Relaxed structures: amorphous Si63Al37 oxynitride with 29% N

A learned potential made each cell by melting and quenching, and DFT then relaxed it at 0 K.

A cell of the glass, with its volume free (Al14N18O44Si25), relaxed in r2SCAN+rVV10:
101
Lattice="10.5214 0 0 0 10.5214 0 0 0 10.5214" pbc="T T T"
Si 7.614 2.25 0.481
O 5.781 2.259 0.597
Al 4.36 3.606 0.692
Al 2.084 1.593 0.905
Si 3.182 6.6 0.865
Si 0.511 7.784 0.993
N 6.863 7.876 0.989
O 1.593 6.597 1.081
O 5.11 10.431 1.139
O 3.689 5.146 1.159
O 6.813 5.022 1.31
O 9.579 7.123 1.306
Al 10.197 3.375 1.461
N 8.652 2.409 1.791
O 1.058 9.026 1.847
O 4.023 7.633 1.916
Al 5.545 8.798 1.852
Si 8.227 7.76 1.973
O 1.233 2.657 2.069
O 2.748 0.636 2.32
Al 4.497 1.169 2.406
O 4.283 2.994 2.431
O 8.552 9.208 2.511
Si 6.836 5.259 2.928
Si 1.512 10.144 2.9
O 8.09 6.454 3.151
O 0.156 0.364 3.331
N 10.214 4.118 3.324
N 5.208 5.546 3.39
Si 4.59 7.128 3.51
Si 1.266 3.4 3.625
Si 4.141 4.177 3.642
O 2.529 4.444 3.632
O 0.628 7.014 3.592
N 5.776 8.301 3.608
O 5.486 1.009 3.708
Al 8.595 2.783 3.696
Al 9.066 10.305 3.721
O 7.393 4.042 3.779
Al 9.87 5.872 3.846
O 2.279 9.299 4.022
O 7.938 1.082 4.239
O 3.239 6.994 4.392
Si 1.804 7.775 4.424
O 1.469 2.452 4.896
Si 6.354 0.875 5.038
O 4.641 3.596 5.029
O 8.549 9.232 5.079
Al 6.64 8.641 5.23
O 9.05 2.884 5.688
O 9.71 5.898 5.691
N 1.118 7.992 5.908
N 5.834 10.087 5.916
O 6.428 2.114 6.049
N 10.424 0.501 6.196
Al 1.548 1.43 6.335
Si 5.648 3.491 6.332
O 6.77 7.422 6.379
Al 8.661 4.486 6.45
Si 9.303 9.675 6.503
O 3.172 0.839 6.73
N 6.87 4.6 6.676
Si 9.218 1.586 6.791
Si 10.478 7.016 6.752
O 9.447 8.199 7.201
Al 4.497 10.178 7.155
N 8.267 0.225 7.393
Si 1.89 8.297 7.416
Al 6.595 6.172 7.46
N 3.56 8.524 7.469
N 4.506 3.36 7.594
O 1.763 2.476 8.019
O 9.473 4.927 7.969
O 4.752 6.149 7.971
O 1.082 6.895 7.979
O 9.475 2.422 8.136
O 1.284 9.659 8.095
Al 3.567 1.869 8.238
Si 4.225 4.671 8.528
Si 4.311 7.65 8.644
N 4.719 0.57 8.839
O 2.664 4.819 8.961
Si 9.436 3.742 9.075
Si 8.342 10.441 9.073
N 7.221 6.26 9.24
O 5.646 8.392 9.153
O 8.136 8.862 9.331
Si 1.791 3.468 9.387
O 9.839 0.243 9.599
Si 0.683 9.928 9.573
Si 7.037 7.822 9.829
N 7.938 3.611 9.937
O 5.276 4.501 9.864
O 3.465 7.276 9.955
N 7.338 0.776 10.134
O 0.41 8.415 10.057
Si 5.63 0.737 10.193
N 0.253 3.667 10.17
Si 6.9 4.931 10.191
N 3.046 2.65 10.293
O 1.664 0.281 10.454

A cell of the glass, with its volume free (Al14N18O44Si25), relaxed in r2SCAN+rVV10:
101
Lattice="10.6982 0 0 0 10.6982 0 0 0 10.6982" pbc="T T T"
O 4.165 9.025 0.033
Si 4.395 4.996 0.092
O 9.01 0.594 0.228
O 0.552 4.567 0.178
N 8.609 7.07 0.344
O 2.38 2.551 0.404
O 0.835 7.146 0.401
Si 2.15 0.95 0.502
O 10.106 9.265 0.519
N 2.807 5.128 0.732
Si 10.081 7.641 0.886
Si 1.726 3.835 1.171
O 5.37 5.815 1.152
O 6.144 1.561 1.253
Al 7.702 5.666 1.251
O 3.36 0.316 1.37
Si 10.054 10.66 1.385
N 0.763 0.802 1.454
O 9.03 4.438 1.484
Si 4.132 9.575 1.538
O 5.595 9.948 2.216
O 10.175 7.605 2.495
Si 5.945 0.77 2.638
N 0.982 3.575 2.636
O 3.499 8.595 2.64
O 4.959 3.925 2.825
Si 5.39 5.486 2.785
Al 9.881 3.97 2.937
N 9.431 10.241 2.9
N 6.998 5.893 2.964
Al 0.807 1.805 3.08
O 9.611 2.181 3.369
O 7.251 0.935 3.555
O 4.784 1.41 3.561
Si 9.648 8.668 3.593
O 4.276 6.188 3.846
Si 8.812 0.816 3.916
Si 4.697 2.933 4.105
Al 4.046 7.986 4.134
Si 7.929 6.262 4.331
N 8.324 7.982 4.316
O 1.173 0.867 4.426
N 9.199 5.037 4.366
O 1.536 6.297 4.351
O 0.307 8.804 4.627
Al 2.839 5.15 4.746
N 3.211 3.291 4.75
O 6.001 3.285 5.063
Si 1.265 7.556 5.298
O 5.255 8.665 5.303
N 9.139 0.374 5.493
O 2.832 8.197 5.47
Al 7.017 8.307 5.531
Al 0.258 10.615 5.49
N 7.053 6.425 5.798
Si 9.359 4.439 5.895
O 8.327 3.35 6.419
Si 6.655 3.132 6.533
Si 2.959 3.306 6.475
N 2.842 4.973 6.558
O 10.677 4.726 6.704
N 0.609 7.353 6.849
Al 4.106 8.456 6.831
Al 8.022 0.368 6.915
O 7.395 9.311 6.998
N 6.524 1.487 7.088
O 4.705 6.758 7.119
N 1 10.247 7.058
O 1.827 2.368 7.168
Si 6.237 6.048 7.216
O 4.314 2.751 7.307
O 6.276 4.44 7.463
O 3.779 0.225 7.558
Al 2.029 0.793 7.805
Si 4.976 1.362 7.801
Si 0.987 8.763 7.808
Si 0.309 5.932 7.85
Al 3.351 5.825 8.024
O 2.698 8.588 8.192
O 5.184 9.069 8.246
O 8.941 0.547 8.484
N 7.012 6.986 8.477
Si 6.756 8.663 8.453
N 1.707 5.909 8.826
N 9.658 5.718 8.865
O 10.487 8.771 8.887
Al 3.729 9.75 9.217
O 4.437 5.657 9.356
O 5.025 1.153 9.461
Si 8.238 6.347 9.496
O 2.277 0.314 9.643
O 7.557 9.354 9.624
Al 9.251 9.751 9.616
Si 8.732 1.671 9.689
O 9.802 2.81 9.66
O 7.268 2.287 9.785
O 7.656 4.957 10.236
Al 9.52 4.383 10.335
Si 5.83 2.155 10.508
Si 1.558 5.854 10.469
O 5.005 3.501 10.655

A cell of the glass, with its volume free (Al14N18O44Si25), relaxed in r2SCAN+rVV10:
101
Lattice="10.7624 0 0 0 10.7624 0 0 0 10.7624" pbc="T T T"
O 8.72 4.148 0.01
Al 3.349 3.015 0.326
Si 2.04 5.236 0.32
Al 5.806 1.164 0.404
O 10.126 2.005 0.431
O 3.602 7.932 0.419
O 5.435 9.896 0.461
O 7.335 2.159 0.758
Si 8.839 2.811 0.854
O 7.854 6.41 0.983
N 3.487 4.695 1.11
O 7.758 9.035 1.062
O 2.208 1.865 1.18
Al 9.588 9.572 1.245
O 0.993 5.712 1.427
Si 4.517 8.805 1.362
O 10.24 8.007 1.499
Si 7.275 7.601 1.847
O 5.67 7.756 1.882
O 5.624 1.41 2.224
Si 0.247 6.854 2.306
Al 6.772 2.806 2.414
O 3.675 9.607 2.413
O 8.613 3.184 2.498
Si 4.198 5.11 2.507
Si 1.908 1.762 2.811
N 5.676 4.364 2.761
N 9.427 10.486 2.856
N 9.91 5.774 3.096
O 1.464 7.718 3.079
N 0.381 2.47 3.189
Al 2.151 9.357 3.247
N 1.376 0.203 3.279
Al 10.118 3.951 3.432
O 7.772 7.466 3.358
O 3.284 2.294 3.492
Si 10.569 0.856 3.59
O 3.544 6.09 3.551
Al 4.76 1.443 3.763
Si 8.564 6.204 4.031
Si 6.089 4.303 4.4
O 6.235 2.555 4.473
Si 9.017 10.008 4.493
N 7.627 4.879 4.61
Al 2.569 7.053 4.762
O 7.434 9.72 4.836
N 4.809 0.108 4.931
O 2.79 8.919 4.869
N 9.711 0.697 5.115
O 9.963 8.832 5.12
O 10.323 4.166 5.255
O 0.985 6.835 5.44
O 4.931 4.586 5.465
O 9.082 6.551 5.528
Si 6.124 10.09 5.72
O 2.323 3.792 5.784
Si 3.702 9.902 5.831
Si 10.384 7.484 5.93
Al 8.696 4.487 6.072
O 3.6 6.746 6.181
O 8.314 2.666 6.255
Al 6.483 2.181 6.355
Si 0.777 3.839 6.37
Si 3.835 3.825 6.451
N 5.047 8.995 6.465
Si 9.63 1.581 6.561
O 4.691 2.386 6.641
O 6.748 0.435 6.807
O 0.302 2.326 6.752
Si 4.793 7.399 6.995
O 2.762 10.587 6.979
O 6.354 6.79 7.147
O 10.248 7.336 7.533
N 0.706 4.889 7.679
O 8.844 4.985 7.688
O 0.352 9.711 7.887
N 9.24 0.854 8.065
N 3.815 4.227 8.068
O 6.613 2.504 8.197
Si 10.129 5.843 8.184
Si 1.855 10.238 8.318
Al 7.499 0.996 8.393
Al 4.898 2.837 8.596
Al 2.211 4.792 8.686
N 4.603 7.279 8.73
Si 6.253 6.922 8.783
O 2.629 9.015 9.044
Si 10.374 10.718 8.992
N 1.168 0.689 9.355
O 6.983 8.293 9.422
O 6.943 5.689 9.538
Si 3.196 7.61 9.633
O 9.685 6.228 9.732
N 2.194 6.284 9.764
O 6.999 0.214 9.886
N 4.626 2.113 10.223
N 1.789 3.723 10.214
O 9.67 10.09 10.331
Si 8.336 5.641 10.394
Al 0.997 2.07 10.53
Si 6.877 9.475 10.466
